Relaxed structures from a DFT study of the aqueous cleavage of the Si-Si bond of Si(OH)3-SiH3 (a cluster model of silicon) by NH3; 3 further explicit waters

They can include metastable forms and fragments. Learned potentials proposed many of the starting structures.

The reactants' complex (15 H, 1 N, 6 O and 2 Si atoms, singlet), relaxed in B3LYP-D4 in a continuum of water:
24
pbc="F F F"
O -0.363 -1.593 0.692
Si -0.845 -0.754 -0.642
O -0.49 0.845 -0.437
O -0.091 -1.254 -2.013
Si -3.137 -1.149 -0.909
N -1.344 1.959 1.813
O 2.553 -0.659 -2.219
O 1.95 -0.705 1.828
O 2.219 1.172 -0.189
H 0.485 -1.319 1.133
H -0.832 1.289 0.432
H 0.882 -1.077 -2.117
H -3.652 -0.475 -2.131
H -3.887 -0.616 0.26
H -3.433 -2.602 -1.024
H -0.595 2.005 2.509
H -2.103 1.418 2.233
H -1.694 2.913 1.692
H 3.118 -1.383 -1.907
H 2.602 0.028 -1.513
H 2.669 -1.354 1.786
H 2.201 -0.002 1.185
H 2.548 2.083 -0.147
H 1.239 1.23 -0.313

The products' complex (15 H, 1 N, 6 O and 2 Si atoms, singlet), relaxed in B3LYP-D4 in a continuum of water:
24
pbc="F F F"
O 0.289 -2.009 -1.96
Si 0.037 -0.546 -1.168
O -0.772 0.66 -2.017
O -1.365 -1.075 -0.257
Si 0.586 3.056 0.8
N 1.628 0.073 -2.186
O 0.928 -0.191 0.186
O -1.286 -2.698 1.886
O 0.06 -0.496 2.809
H -0.319 -2.71 -1.685
H -1.69 0.792 -1.74
H -2.138 -1.305 -0.792
H 1.24 2.902 -0.521
H 0.437 4.506 1.093
H 1.423 2.442 1.858
H 2.463 -0.474 -1.958
H 1.846 1.05 -1.976
H 0.515 -0.295 1.072
H -0.758 2.433 0.786
H 1.494 0.006 -3.199
H -0.485 -1.305 2.657
H -2.197 -2.844 2.182
H -1.364 -2.158 1.053
H -0.573 0.187 3.078

An intermediate (15 H, 1 N, 6 O and 2 Si atoms, singlet), relaxed in B3LYP-D4 in a continuum of water:
24
pbc="F F F"
O 0.072 -0.972 -0.611
Si -0.873 -0.268 0.705
O 0.041 -1.075 1.864
O -0.566 1.335 0.362
Si -2.877 -1.233 -0.078
N -1.849 0.483 2.347
O 2.739 -1.276 -0.461
O 0.854 1.954 -1.904
O 3.441 1.129 -1.526
H -0.137 -0.642 -1.497
H 0.729 -1.647 1.495
H -0.041 1.52 -0.454
H -2.827 -2.719 0.044
H -3.066 -0.935 -1.528
H -4.118 -0.789 0.621
H -1.203 1.007 2.944
H -2.266 -0.247 2.933
H -2.601 1.128 2.089
H 2.981 -2.044 -1.002
H 1.749 -1.203 -0.537
H 1.808 1.719 -1.776
H 0.849 2.909 -2.072
H 3.897 1.629 -0.832
H 3.264 0.237 -1.128

An intermediate (15 H, 1 N, 6 O and 2 Si atoms, singlet), relaxed in B3LYP-D4 in a continuum of water:
24
pbc="F F F"
O 0.431 0.855 -1.834
Si 0.242 -0.472 -0.931
O 0.886 -1.753 -1.649
O -1.267 -0.723 -0.397
Si 1.832 -4.025 0.385
N 1.231 -0.175 0.588
O -1.364 2.879 -1.679
O -2.37 1.557 0.507
O -0.154 1.7 2.153
H -0.216 1.606 -1.792
H 1.189 -2.552 -1.032
H -1.779 0.049 -0.036
H 3.162 -4.743 0.195
H 0.974 -5.24 0.707
H 2.058 -3.549 1.817
H 1.323 -1.029 1.156
H -1.907 2.984 -2.477
H 2.188 0.138 0.381
H -0.969 3.753 -1.523
H -1.003 1.755 1.656
H -3.305 1.679 0.734
H -2.184 2.148 -0.26
H 0.213 2.597 2.13
H 0.788 0.558 1.203
